Relaxed surfaces of CsSi3P2 (Cmc21)

Miller indices refer to the conventional cell with roughly a = 3.6 Å, b = 12.8 Å, c = 25.0 Å. A slab's termination, or an adsorbate's site, needn't be the most stable one. Unless it was free, the lattice is the bulk crystal's, which may come from another functional.

A (001) slab (4 Cs, 8 P and 12 Si atoms), relaxed in r2SCAN+rVV10 with the first 14 atoms held:
24
Lattice="3.6315 0 0 1.8158 6.3977 0 0 0 39.0733" pbc="T T F"
Si 3.632 1.287 12.501
Si 1.816 1.824 13.849
Si 1.816 4.163 14.226
P 3.632 4.718 15.482
Si 1.816 0.573 15.866
P 3.632 0.92 17.156
Cs 1.816 3.769 18.357
Cs 3.632 0.628 20.717
P 3.632 4.147 21.69
Si 1.816 3.853 23.009
P 1.816 1.623 23.491
Si 3.632 1.064 24.742
Si 1.816 5.111 25.028
Si 3.632 4.573 26.375
Cs 1.816 5.766 8.177
P 1.816 2.229 9.167
Si 3.632 2.529 10.478
P 3.632 4.767 10.957
Si 1.816 5.334 12.208
Si 3.632 2.236 26.745
P 1.816 1.662 27.991
Si 3.632 5.81 28.41
P 1.816 5.49 29.717
Cs 3.632 2.647 30.756

A (130) slab (16 Cs, 32 P and 48 Si atoms), relaxed in r2SCAN+rVV10 with the first 38 atoms held:
96
Lattice="8.4026 0 0 0 25.0535 0 0 0 27.3073" pbc="T T F"
Si 2.884 24.079 11.581
P 2.993 16.493 11.674
P 6.107 10.301 11.941
Cs 3.216 20.054 11.864
P 6.15 14.819 11.978
Si 6.26 0.659 12.071
P 0.803 8.5 12.195
P 6.585 21.027 12.347
Si 1.128 13.185 12.471
P 1.238 2.292 12.565
P 1.281 22.828 12.602
Cs 4.172 7.527 12.678
P 4.395 3.966 12.868
Si 4.504 11.552 12.961
Si 4.674 24.364 13.105
Cs 7.741 5.167 13.332
Si 2.081 15.202 13.282
Si 7.805 9.819 13.387
Si 8.041 1.036 13.587
Si 5.396 13.562 13.72
Si 5.631 22.345 13.921
Si 2.953 2.676 14.025
Cs 5.696 17.693 13.975
Si 0.36 11.838 14.202
Si 0.53 24.079 14.346
P 0.639 16.493 14.439
Cs 0.861 20.054 14.629
P 3.752 10.301 14.706
P 3.796 14.819 14.743
Si 3.906 0.659 14.836
P 6.852 8.5 14.96
P 4.23 21.027 15.112
Si 7.176 13.185 15.236
P 7.286 2.292 15.33
Cs 1.818 7.527 15.443
P 7.33 22.828 15.367
P 2.04 3.966 15.633
Si 2.15 11.552 15.726
Cs 2.573 16.153 7.509
Cs 5.709 20.578 8.539
Si 8.229 2.805 8.735
Si 4.91 24.935 8.814
Si 1.284 12.729 9.034
Si 1.437 23.471 9.038
P 0.279 10.682 9.114
P 0.051 14.484 9.091
P 5.397 17.06 9.083
Si 4.544 11.039 9.348
Si 0.284 0.468 9.375
Cs 6.867 7.618 9.36
Si 3.552 13.126 9.444
P 3.536 9.084 9.499
P 0.549 21.541 9.517
P 3.593 23.215 9.583
P 3.814 1.828 9.698
Cs 2.493 5.035 9.879
P 6.733 3.746 9.985
Si 6.798 11.46 10.17
Si 6.826 24.437 10.278
Si 4.676 15.729 10.544
Si 1.768 9.913 10.709
Si 2.036 1.034 10.885
Si 7.643 13.522 10.931
Cs 8.211 17.708 10.936
Si 7.824 22.504 11.228
Si 5.243 2.6 11.309
Si 2.757 11.925 11.416
Si 2.277 24.452 15.891
Si 8.193 15.126 15.998
Si 5.612 9.977 16.079
Si 5.793 0.995 16.377
Cs 5.226 5.182 16.371
Si 2.997 13.56 16.423
Si 3.266 22.44 16.598
Si 0.358 3.202 16.763
Si 6.61 11.91 17.029
Si 6.638 23.987 17.137
P 6.703 16.272 17.323
Cs 2.541 17.561 17.428
P 1.22 14.355 17.609
P 1.441 10.688 17.724
P 4.484 9.015 17.791
P 1.498 21.611 17.808
Si 1.481 0.599 17.863
Si 4.749 12.995 17.932
Cs 6.57 20.144 17.947
Si 0.49 23.566 17.959
P 4.983 1.958 18.216
P 8.039 4.533 18.224
P 4.755 23.209 18.194
Si 3.75 0.202 18.274
Si 3.597 10.944 18.269
Si 0.124 12.409 18.493
Si 5.207 15.332 18.573
Cs 7.728 8.052 18.768
Cs 2.46 3.626 19.798

A (132) slab (16 Cs, 32 P and 48 Si atoms), relaxed in r2SCAN+rVV10 with the first 38 atoms held:
96
Lattice="8.4026 0 0 -3.694 25.6566 0 0 0 27.0655" pbc="T T F"
P 4.395 2.553 11.547
Si 4.347 25.192 11.618
Si -0.653 12.335 11.748
Si 4.435 14.031 11.674
Si 2.714 10.547 11.846
P 0.803 7.125 11.867
Si -3.164 23.065 11.926
P 6.107 8.938 12.007
P 0.536 19.92 12.016
Cs 4.172 6.07 12.129
Cs 7.741 3.625 12.259
Si 2.953 1.043 12.399
P 3.636 21.624 12.653
Si 0.212 24.555 12.756
Cs -0.353 16.314 12.887
P 6.15 13.342 13.017
Si 1.128 11.64 13.147
P 2.993 15.042 13.082
Si -0.597 8.155 13.315
Si 4.504 9.94 13.273
Si -1.375 23.016 13.475
P 7.286 0.387 13.59
Si -0.417 20.869 13.836
Cs 3.216 18.478 14.034
P 2.04 1.957 14.247
Si 1.992 24.596 14.318
Si 5.396 11.739 14.448
Si 2.081 13.435 14.374
Si 0.36 9.951 14.546
P 6.852 6.529 14.567
Si 2.884 22.469 14.626
P 3.752 8.342 14.707
P -1.818 19.324 14.716
Cs 1.818 5.474 14.829
Cs 5.386 3.029 14.959
Si 0.598 0.447 15.099
P 1.281 21.028 15.353
Si -2.142 23.959 15.456
P 3.979 1.048 8.062
Cs 2.409 15.526 8.33
Cs -0.282 20.01 8.261
Cs 1.589 3.772 8.587
Cs 6.754 7.209 8.713
P 6.398 3.845 8.895
Si 1.296 12.211 8.898
Si -0.704 23.447 8.969
Si -1.317 15.2 9.207
P 0.281 10.074 9.281
P 2.853 20.799 9.327
Si -1.095 25.646 9.325
P 3.589 8.527 9.404
Si 3.845 22.732 9.43
Si 4.983 2.417 9.472
Si 4.585 10.47 9.748
Si 2.855 24.803 9.805
P -2.427 22.26 9.922
P 0.047 13.713 10.172
Si 3.307 12.27 10.328
P 5.255 15.619 10.31
Si 6.856 10.52 10.583
Si 1.689 8.875 10.661
Si 0.98 23.694 10.708
P 1.27 0.968 10.863
Cs 5.507 19.073 11.132
Si 1.842 21.531 11.204
P 3.768 12.799 15.698
Si -1.247 11.002 15.781
Cs 5.624 15.701 15.844
Si 2.222 9.373 15.933
Si 5.502 7.614 15.993
P 0.699 14.399 15.969
Si 4.657 22.512 16.203
P 1.183 25.301 16.329
Si -2.687 20.379 16.59
P 7.999 1.177 16.96
Si 3.038 11.182 17.116
Si -0.243 12.645 17.06
Cs 0.595 17.959 17.182
Si -0.475 23.999 17.221
P 4.639 5.951 17.285
Si 0.37 21.773 17.318
Si 3.186 24.974 17.263
Si 6.604 9.335 17.367
P 1.552 7.984 17.529
P 3.784 19.451 17.491
Si 5.29 11.124 17.938
Si 2.715 21.355 17.865
Cs 2.812 1.953 18.064
P 6.269 13.054 18.308
P -1.257 20.618 18.276
Si 2.841 6.401 18.433
Si 4.093 23.158 18.417
P 1.196 11.518 18.451
Si 0.217 9.371 18.817
Cs 3.026 14.385 18.97
Cs -0.854 5.982 19.193

A (132) slab (16 Cs, 32 P and 48 Si atoms), relaxed in r2SCAN+rVV10 with the first 38 atoms held:
96
Lattice="8.4026 0 0 -3.694 25.6566 0 0 0 27.0655" pbc="T T F"
P 4.395 2.553 11.547
Si 4.347 25.192 11.618
Si -0.653 12.335 11.748
Si 4.435 14.031 11.674
Si 2.714 10.547 11.846
P 0.803 7.125 11.867
Si -3.164 23.065 11.926
P 6.107 8.938 12.007
P 0.536 19.92 12.016
Cs 4.172 6.07 12.129
Cs 7.741 3.625 12.259
Si 2.953 1.043 12.399
P 3.636 21.624 12.653
Si 0.212 24.555 12.756
Cs -0.353 16.314 12.887
P 6.15 13.342 13.017
Si 1.128 11.64 13.147
P 2.993 15.042 13.082
Si -0.597 8.155 13.315
Si 4.504 9.94 13.273
Si -1.375 23.016 13.475
P 7.286 0.387 13.59
Si -0.417 20.869 13.836
Cs 3.216 18.478 14.034
P 2.04 1.957 14.247
Si 1.992 24.596 14.318
Si 5.396 11.739 14.448
Si 2.081 13.435 14.374
Si 0.36 9.951 14.546
P 6.852 6.529 14.567
Si 2.884 22.469 14.626
P 3.752 8.342 14.707
P -1.818 19.324 14.716
Cs 1.818 5.474 14.829
Cs 5.386 3.029 14.959
Si 0.598 0.447 15.099
P 1.281 21.028 15.353
Si -2.142 23.959 15.456
P 3.949 1.084 8.05
Cs -0.283 20.063 8.237
Cs 2.404 15.541 8.33
Cs 1.544 3.771 8.553
Cs 6.747 7.218 8.677
P 6.375 3.882 8.914
Si 1.299 12.215 8.902
Si -0.728 23.479 8.975
Si -1.322 15.192 9.203
Si 2.565 0.019 9.302
P 0.284 10.076 9.283
P 2.849 20.814 9.34
P 3.591 8.53 9.407
Si 4.959 2.445 9.46
Si 3.816 22.762 9.453
Si 4.587 10.471 9.751
Si 2.847 24.85 9.79
P -2.443 22.275 9.917
P 0.048 13.715 10.175
Si 3.309 12.272 10.331
P 5.255 15.619 10.313
Si 6.859 10.519 10.584
Si 1.69 8.875 10.664
Si 0.979 23.708 10.695
P 1.262 0.981 10.871
Cs 5.508 19.078 11.117
Si 1.826 21.552 11.208
P 3.769 12.799 15.699
Si -1.249 10.996 15.78
Si 2.22 9.368 15.934
Cs 5.616 15.711 15.854
Si 5.5 7.607 15.993
P 0.696 14.385 15.972
Si 4.651 22.503 16.257
P 1.337 25.177 16.419
Si -2.646 20.332 16.613
Si -0.119 23.507 16.607
P 8.086 0.996 17.073
Si 3.036 11.178 17.112
Si -0.248 12.636 17.061
Cs 0.673 17.812 17.133
P 4.629 5.935 17.276
Si 6.601 9.331 17.366
Si 3.345 24.734 17.376
P 1.552 7.979 17.533
P 3.859 19.32 17.481
Si 0.489 21.454 17.512
Cs 2.866 2.102 17.913
Si 5.285 11.12 17.939
Si 2.839 21.205 17.964
P 6.267 13.047 18.312
P -1.243 20.393 18.342
Si 2.826 6.379 18.422
P 1.194 11.511 18.449
Si 4.226 22.975 18.583
Si 0.214 9.368 18.818
Cs 3.039 14.369 18.98
Cs 7.527 6.012 19.206

A (110) slab (12 Cs, 24 P and 36 Si atoms), relaxed in r2SCAN+rVV10 with the first 26 atoms held:
72
Lattice="6.6503 0 0 0 25.0535 0 0 0 26.548" pbc="T T F"
Si 4.612 15.202 11.371
Si 5.714 2.676 11.684
Si 0.268 0.659 12.025
P 0.074 10.301 11.97
P 0.129 14.819 11.986
P 0.678 21.027 12.142
Cs 2.138 5.167 12.556
Si 2.22 9.819 12.579
Si 2.517 1.036 12.664
Si 3.429 11.838 12.923
P 3.782 16.493 13.023
Si 3.644 24.079 12.984
Cs 4.063 20.054 13.103
Cs 5.272 7.527 13.445
P 5.553 3.966 13.525
Si 5.691 11.552 13.564
Si 5.905 24.364 13.625
Si 0.167 13.562 13.884
Cs 0.546 17.693 13.992
Si 0.464 22.345 13.969
P 2.007 8.5 14.406
Si 2.417 13.185 14.523
P 2.556 2.292 14.562
P 2.611 22.828 14.578
Si 3.621 15.202 14.864
Si 4.722 2.676 15.177
Cs 2.375 3.876 6.986
Si 5.582 2.372 7.946
P 1.213 10.938 8.252
P 2.692 22.348 8.463
P 6.074 14.299 8.56
Cs 5.841 20.674 8.717
Si 0.929 1.23 8.888
Si 3.559 1.137 9.105
Si 4.761 12.299 9.327
P 5.012 16.021 9.322
Cs 6.44 7.915 9.378
Si 3.044 10.648 9.361
Si 4.181 23.912 9.418
P 0.148 3.254 9.748
Cs 1.784 17.21 9.904
Si 0.056 24.401 10.046
Si 0.128 11.501 10.12
Si 0.968 13.593 10.323
Si 1.58 22.549 10.53
P 3.195 8.889 10.751
Si 3.302 13.207 10.947
P 3.563 2.291 11.045
P 3.668 22.787 11.247
P 5.666 10.26 15.301
P 5.772 14.818 15.503
Si 6.033 0.681 15.601
P 6.139 21.416 15.798
Si 1.104 10.022 16.018
Si 1.716 1.066 16.225
Si 2.556 24.027 16.428
Si 2.628 11.874 16.502
Cs 0.9 4.683 16.644
P 2.536 15.781 16.8
Si 5.153 11.385 17.13
P 4.322 3.494 17.226
Cs 2.894 20.441 17.17
Si 6.29 23.175 17.187
Si 4.573 24.826 17.221
Si 5.775 13.663 17.443
Si 1.755 13.757 17.66
Cs 3.494 8.147 17.831
P 3.261 1.772 17.988
P 6.642 9.821 18.085
P 1.472 23.465 18.296
Si 3.752 14.899 18.602
Cs 0.31 16.403 19.562

A (010) slab (8 Cs, 16 P and 24 Si atoms), relaxed in r2SCAN+rVV10 with the first 17 atoms held:
48
Lattice="3.6315 0 0 0 25.0535 0 0 0 29.0318" pbc="T T F"
Si 1.816 13.216 12.237
Si 1.816 0.975 12.46
P 1.816 8.56 12.603
Cs 1.816 5 12.896
Si 0 9.851 12.951
Si 0 22.378 14.096
Cs 1.816 17.527 14.152
P 1.816 21.087 14.444
Si 1.816 13.502 14.588
Si 1.816 0.689 14.81
P 0 14.752 15.146
P 0 10.235 15.204
Si 0 24.395 15.348
P 0 4.027 15.774
Si 1.816 11.491 15.759
Si 1.816 2.708 16.068
Cs 1.816 7.36 16.153
P 1.816 10.342 8.492
Si 0 13.556 8.776
P 1.816 14.855 8.803
Si 1.816 24.644 9
P 1.816 4.512 9.3
Si 0 11.32 9.327
Si 0 3.238 9.39
Si 0 0.951 9.461
Cs 0 7.57 9.507
Cs 1.816 19.876 10.711
Si 1.816 15.343 11.096
Si 1.816 24.024 11.262
P 0 16.649 11.37
P 0 2.083 11.666
Si 0 11.892 11.661
P 0 22.76 11.84
Cs 0 19.673 17.201
Si 0 15.124 17.404
P 1.816 16.492 17.689
Si 0 24.051 17.685
P 1.816 22.688 17.993
Si 1.816 12.11 18.078
P 1.816 2.054 18.273
Si 1.816 9.912 18.865
Si 0 13.301 18.914
Si 0 0.891 19.085
P 0 8.661 19.111
Cs 0 4.744 19.36
Si 1.816 21.751 19.989
Cs 0 16.614 20.664
P 0 20.74 20.728

A (113) slab (16 Cs, 32 P and 48 Si atoms), relaxed in r2SCAN+rVV10 with the first 37 atoms held:
96
Lattice="6.6503 0 0 2.9746 27.1574 0 0 0 29.4431" pbc="T T F"
Si 8.901 24.202 12.406
Si 7.809 10.928 12.655
Si 5.627 22.325 12.66
P 6.724 7.31 12.854
Si 2.448 20.346 12.9
Si 7.697 26.195 12.869
P 4.773 13.964 12.992
Cs 5.272 4.181 13.144
Si 3.408 10.334 13.099
Si 4.5 24.304 13.141
Si 2.22 6.63 13.23
Si 7.888 22.341 13.362
P 4.594 20.556 13.648
P 8.319 18.487 13.928
Si 4.612 12.063 14.193
Si 3.429 8.36 14.326
Cs 8.188 14.697 14.349
P 2.007 4.708 14.406
Cs 5.055 17.218 14.439
Cs 1.147 0.999 14.636
P 6.779 11.471 14.612
Si 5.691 7.848 14.807
P 7.536 26.675 15.067
P 4.539 24.73 15.377
Si 7.91 22.854 15.629
Si 6.817 9.58 15.878
Si 4.635 20.977 15.883
P 5.732 5.962 16.077
Si 8.106 18.998 16.123
Si 6.705 24.847 16.092
P 3.782 12.616 16.214
Si 2.417 8.986 16.322
Cs 4.28 2.833 16.367
Si 3.509 22.955 16.364
Si 1.228 5.281 16.452
Si 6.897 20.993 16.585
P 3.602 19.208 16.871
Cs 2.297 3.154 7.078
P 3.191 0.448 8.702
P 5.739 3.06 8.917
Cs 2.381 15.177 8.866
Si 5.199 1.047 9.383
Cs 6.057 6.299 9.358
Si 1.847 11.574 9.448
Si 6.317 23.98 9.45
P 1.294 9.28 9.652
P 5.699 15.31 9.736
Si 2.943 26.331 9.799
Si 5.299 26.028 9.933
Si 8.572 24.202 10.01
Si 3.985 11.865 10.338
P 5.395 22.178 10.393
Si 3.162 22.284 10.396
Si 2.959 8.257 10.669
Cs 5.851 18.663 10.733
P 2.399 20.255 10.672
Si 5.567 13.576 10.943
Cs 2.119 2.642 11.126
P 2.906 6.148 11.125
Si 4.605 9.797 11.076
P 7.682 12.698 11.271
P 5.891 0.477 11.601
Si 6.777 9.189 11.626
P 5.553 26.117 12.193
Si 3.662 10.738 17.366
P 1.039 3.331 17.476
P 6.995 17.568 17.502
Si 2.445 6.988 17.627
Cs 7.181 13.41 17.675
P 5.808 10.164 17.835
Si 4.724 6.427 18.009
Cs 3.965 15.671 18.155
P 6.849 24.976 18.316
Si 5.971 23.004 18.633
P 3.738 23.168 18.622
Cs 3.486 26.824 18.615
Si 5.72 8.248 19.013
Si 7.229 21.077 18.974
Si 3.817 19.328 19.138
Si 6.189 18.957 19.207
P 2.973 11.366 19.445
P 5.043 4.761 19.454
Si 0.577 3.904 19.594
Si 1.258 7.718 19.643
Si 2.817 21.383 19.63
Si 7.544 17.158 19.923
Si 2.894 9.284 20.024
Si 2.094 5.662 20.14
P 2.911 17.853 20.497
P 6.94 15.23 20.639
P 4.614 8.284 21.012
P 0.641 2.409 21.102
Cs 6.378 11.643 21.083
Si 4.152 5.946 21.216
Cs 3.951 2.429 22.127
Cs 3.628 15.223 22.304

A (113) slab (16 Cs, 32 P and 48 Si atoms), relaxed in r2SCAN+rVV10 with the first 37 atoms held:
96
Lattice="6.6503 0 0 2.9746 27.1574 0 0 0 29.4431" pbc="T T F"
Si 8.901 24.202 12.406
Si 7.809 10.928 12.655
Si 5.627 22.325 12.66
P 6.724 7.31 12.854
Si 2.448 20.346 12.9
Si 7.697 26.195 12.869
P 4.773 13.964 12.992
Cs 5.272 4.181 13.144
Si 3.408 10.334 13.099
Si 4.5 24.304 13.141
Si 2.22 6.63 13.23
Si 7.888 22.341 13.362
P 4.594 20.556 13.648
P 8.319 18.487 13.928
Si 4.612 12.063 14.193
Si 3.429 8.36 14.326
Cs 8.188 14.697 14.349
P 2.007 4.708 14.406
Cs 5.055 17.218 14.439
Cs 1.147 0.999 14.636
P 6.779 11.471 14.612
Si 5.691 7.848 14.807
P 7.536 26.675 15.067
P 4.539 24.73 15.377
Si 7.91 22.854 15.629
Si 6.817 9.58 15.878
Si 4.635 20.977 15.883
P 5.732 5.962 16.077
Si 8.106 18.998 16.123
Si 6.705 24.847 16.092
P 3.782 12.616 16.214
Si 2.417 8.986 16.322
Cs 4.28 2.833 16.367
Si 3.509 22.955 16.364
Si 1.228 5.281 16.452
Si 6.897 20.993 16.585
P 3.602 19.208 16.871
Cs 2.319 3.063 7.015
P 3.217 0.395 8.699
P 5.777 3.013 8.87
Cs 2.366 15.167 8.881
Si 6.315 23.931 9.325
Si 5.222 1.01 9.375
Cs 6.06 6.266 9.364
Si 1.838 11.56 9.446
P 1.283 9.264 9.64
P 5.682 15.287 9.722
Si 2.965 26.29 9.808
Si 5.327 25.974 9.944
Si 8.553 24.179 10.012
Si 3.978 11.844 10.334
P 5.402 22.176 10.397
Si 3.171 22.272 10.383
Si 2.957 8.245 10.654
Cs 5.837 18.664 10.724
P 2.393 20.249 10.673
Si 5.551 13.554 10.944
Cs 2.141 2.612 11.1
P 2.905 6.139 11.131
Si 4.601 9.782 11.077
P 7.674 12.691 11.264
P 5.906 0.462 11.593
Si 6.779 9.187 11.621
P 5.551 26.125 12.199
Si 3.655 10.742 17.371
P 1.042 3.336 17.492
P 6.976 17.583 17.507
Si 2.442 6.985 17.627
Cs 7.174 13.411 17.675
P 5.801 10.167 17.833
Si 4.723 6.43 18.008
Cs 3.95 15.701 18.147
P 6.846 24.977 18.315
Si 5.958 23.009 18.641
P 3.727 23.16 18.619
Cs 3.474 26.792 18.588
Si 5.712 8.254 19.014
Si 7.241 21.094 18.974
Si 3.785 19.374 19.13
Si 6.164 18.992 19.204
P 2.966 11.375 19.448
P 5.028 4.759 19.453
Si 0.559 3.908 19.602
Si 1.256 7.737 19.628
Si 2.809 21.423 19.746
Si 7.522 17.176 19.893
Si 2.895 9.292 20.033
Si 2.069 5.682 20.147
P 2.88 17.886 20.485
P 6.896 15.259 20.628
P 4.615 8.287 21.017
P 0.595 2.373 21.079
Cs 6.367 11.651 21.082
Si 4.134 5.954 21.203
Cs 3.907 2.397 22.062
Cs 3.573 15.246 22.291

A (021) slab (8 Cs, 16 P and 24 Si atoms), relaxed in r2SCAN+rVV10 with the first 20 atoms held:
48
Lattice="3.6315 0 0 1.8158 25.8575 0 0 0 28.0952" pbc="T T F"
P 3.632 6.041 11.684
Si 1.816 24.99 11.717
Si 1.816 14.214 11.995
Si 3.632 15.652 12.182
Si 1.816 4.836 12.295
Si 3.632 1.396 12.43
P 3.632 23.825 12.373
Cs 3.632 20.303 12.971
P 3.632 11.232 13.689
Si 1.816 12.569 13.706
Si 3.632 16.511 14.389
P 1.816 4.921 14.576
P 1.816 17.861 14.621
Si 3.632 1.609 14.789
Cs 3.632 7.855 14.853
Si 3.632 3.847 15.427
Cs 1.816 23.367 15.43
P 1.816 0.53 15.638
P 1.816 13.498 15.794
Si 3.632 14.853 16.021
P 3.632 3.451 8.241
Si 1.816 0.206 8.647
Cs 1.816 6.241 8.574
P 3.632 16.157 8.558
Si 1.816 14.875 8.795
Si 1.816 2.512 9.143
Cs 3.632 21.84 9.267
P 1.816 24.956 9.406
P 3.632 11.638 9.532
Si 1.816 12.868 9.928
P 1.816 18.728 10.429
Si 3.632 17.402 10.526
Cs 1.816 9.338 11.359
Si 1.816 2.547 11.547
P 3.632 20.308 16.556
Si 1.816 18.928 16.658
Cs 3.632 10.885 17.676
Si 3.632 3.771 17.811
Si 1.816 0.407 17.975
P 1.816 7.341 18.037
Si 3.632 16.193 18.045
Si 3.632 6.087 18.108
Si 1.816 17.542 18.559
P 1.816 25.083 18.551
Si 1.816 2.67 18.701
Si 3.632 14.277 19.332
Cs 1.816 21.437 19.389
P 1.816 13.126 19.872

A (133) slab (16 Cs, 32 P and 48 Si atoms), relaxed in r2SCAN+rVV10 with the first 36 atoms held:
96
Lattice="8.4026 0 0 -1.3397 26.391 0 0 0 26.7694" pbc="T T F"
Si 4.291 21.563 11.402
P 1.238 0.345 11.686
P 2.891 19.937 12.119
Si 1.757 8.101 12.208
Si 6.858 9.88 12.348
Si 6.701 25.222 12.262
Si 3.482 11.585 12.397
P 0.102 13.291 12.442
Si -0.81 23.075 12.351
P 4.395 1.84 12.501
Cs 2.002 16.261 12.617
P 5.348 14.976 12.68
P 5.99 21.567 12.927
Si 2.953 0.251 13.193
Cs 7.741 2.833 13.318
P 0.803 6.355 13.287
Si 2.566 24.472 13.33
Cs 4.172 5.279 13.44
P 6.107 8.145 13.611
Si 2.714 9.762 13.616
Si 7.75 11.551 13.701
Si 4.435 13.245 13.801
Si 0.98 22.867 13.888
Cs 5.57 18.296 13.979
Si 1.937 20.694 14.027
P 5.946 25.867 14.311
P 0.536 19.068 14.744
Si 7.805 7.232 14.833
Si 4.347 24.353 14.887
Si 4.504 9.011 14.973
Si 1.128 10.716 15.022
Si 5.238 22.206 14.976
P 2.04 0.971 15.126
P 6.15 12.422 15.067
Cs -0.353 15.392 15.242
P 2.993 14.107 15.305
Cs 3.576 24.206 7.306
Cs 0.491 8.209 7.455
Si 3.775 12.647 8.249
Si 7.687 11.936 8.255
P 2.72 10.53 8.494
P 3.522 0.74 8.749
Si 6.679 25.255 8.725
Si 0.297 13.892 8.997
P 5.207 21.347 9.343
Cs 4.459 17.033 9.43
Si 6.614 23.066 9.493
Si 5.793 12.429 9.62
P 2.463 14.015 9.589
Si 0.493 25.951 9.643
P 6.422 2.818 9.83
Si 0.812 10.932 9.776
P -0.713 15.584 9.928
Si 3.675 9.278 10.027
Cs 1.948 3.512 10.078
Si 5.055 1.251 10.419
P 0.116 22.266 10.429
Si 1.45 24.027 10.407
Cs 6.525 6.173 10.539
P 2.989 7.27 10.48
Si 5.079 25.54 10.581
P 0.085 9.099 10.938
Si 5.185 10.708 11.017
Cs -0.457 19.079 11.017
Si 1.755 12.501 11.144
Si 6.667 13.997 11.181
Si 3.572 23.797 11.259
P 3.65 20.722 15.502
Si -0.748 25.723 15.771
P 6.958 5.479 15.919
Si -0.062 23.397 16.017
Cs 5.547 2.141 16.14
P 3.676 7.426 16.287
Si 5.385 10.695 16.31
Si 0.54 8.869 16.367
Si 2.134 12.267 16.378
P 3.3 25.235 16.728
Si 0.257 19.774 16.807
Si 6.641 21.788 16.811
Si 2.042 23.411 16.906
Si 5.149 5.915 17.123
Si 7.658 10.612 17.11
P 6.579 19.557 17.338
Cs 3.47 17.705 17.364
P 0.229 12.529 17.638
Si 3.201 21.551 17.573
P 3.56 10.991 17.657
Si 5.212 24.52 17.725
Si 2.571 8.805 17.774
P 6.675 26.141 17.769
Cs 5.429 13.706 18.396
P 4.389 4.53 18.464
Cs 0.969 5.713 18.509
P 1.519 20.354 18.482
Cs 2.638 1.268 18.642
Si 5.241 22.41 18.633

A (150) slab (20 Cs, 40 P and 60 Si atoms), relaxed in r2SCAN+rVV10 with the first 44 atoms held:
120
Lattice="11.1065 0 0 0 25.0535 0 0 0 26.8275" pbc="T T F"
Si 0.914 1.036 11.587
P 7.588 10.301 11.602
P 7.621 14.819 11.649
Si 7.705 0.659 11.767
Cs 5.531 7.527 11.835
Si 3.355 15.202 11.9
P 5.7 3.966 12.074
P 7.95 21.027 12.115
Si 5.782 11.552 12.192
Si 1.46 11.838 12.362
Si 5.911 24.364 12.374
Si 1.588 24.079 12.544
P 10.527 8.5 12.62
P 1.671 16.493 12.661
Si 4.015 2.676 12.836
Cs 1.839 20.054 12.9
Si 10.772 13.185 12.968
P 10.856 2.292 13.087
Si 6.457 13.562 13.149
P 10.889 22.828 13.133
Cs 8.825 5.167 13.357
Si 8.873 9.819 13.426
Si 6.635 22.345 13.402
Cs 6.684 17.693 13.471
Si 9.052 1.036 13.679
P 4.62 10.301 13.694
P 4.653 14.819 13.741
Si 4.736 0.659 13.859
Cs 2.563 7.527 13.927
Si 0.387 15.202 13.992
P 2.731 3.966 14.166
P 4.981 21.027 14.207
Si 2.814 11.552 14.283
Si 9.598 11.838 14.454
Si 2.942 24.364 14.466
Si 9.726 24.079 14.636
P 7.558 8.5 14.712
P 9.809 16.493 14.753
Si 1.046 2.676 14.928
Cs 9.977 20.054 14.992
Si 7.804 13.185 15.06
P 7.887 2.292 15.178
Si 3.488 13.562 15.241
P 7.92 22.828 15.225
Cs 3.745 14.71 7.545
Cs 8.145 20.635 7.759
Si 1.651 24.978 8.218
Cs 4.69 5.001 8.521
P 5.474 8.586 8.472
P 7.414 17.317 8.639
P 5.716 1.584 8.918
Cs 8.876 7.908 9.044
P 5.708 22.931 8.953
Si 6.9 24.698 9.036
Si 10.269 3.062 9.057
Si 0.844 12.825 9.38
Si 4.085 9.754 9.462
P 10.62 10.914 9.472
Si 10.865 0.74 9.564
Si 3.59 0.753 9.591
Si 6.692 13.35 9.599
Si 1.231 23.155 9.59
P 10.867 21.513 9.747
P 8.403 3.873 9.768
P 11.047 14.729 9.843
Si 6.457 15.857 9.779
Si 4.693 11.994 10.187
Si 8.972 24.507 10.179
Si 8.63 11.841 10.257
Cs 5.027 19.838 10.326
P 2.318 8.734 10.376
P 4.443 16.475 10.466
Si 4.49 23.934 10.568
Si 6.816 2.577 10.753
Si 2.739 13.119 10.857
Cs 9.957 17.915 10.897
P 2.71 2.31 10.976
Cs 0.998 5.384 11.097
Si 9.533 13.746 11.128
P 2.755 22.657 11.171
Si 0.635 9.905 11.314
Si 9.512 22.442 11.299
Si 5.996 9.915 15.528
Si 3.766 22.432 15.514
Si 5.975 1.219 15.699
P 1.647 10.13 15.657
Cs 3.403 17.911 15.73
Cs 5.551 5.388 15.931
P 1.692 14.836 15.852
Si 1.663 0.593 15.97
Si 8.692 15.104 16.075
Si 11.019 11.407 16.26
P 11.065 3.948 16.362
Cs 10.481 7.312 16.502
P 2.084 21.261 16.452
Si 6.537 11.981 16.649
Si 6.878 24.367 16.57
Si 10.816 24.521 16.641
P 4.462 2.202 16.985
Si 9.051 3.331 17.048
P 4.641 8.986 17.08
P 7.105 16.4 17.059
Si 8.816 0.823 17.228
Si 3.171 10.628 17.238
Si 0.812 13.279 17.237
Si 4.643 13.267 17.264
Si 3.557 0.298 17.448
Si 0.317 22.281 17.365
P 4.888 23.441 17.356
Si 8.609 12.172 17.791
Si 5.239 15.589 17.77
Cs 6.633 20.435 17.784
P 9.801 10.404 17.874
P 9.792 14.111 17.909
P 8.094 4.79 18.188
Cs 10.819 17.528 18.307
P 10.034 21.113 18.356
Si 2.751 12.451 18.61
Cs 7.363 8.108 19.068
Cs 0.657 2.183 19.283
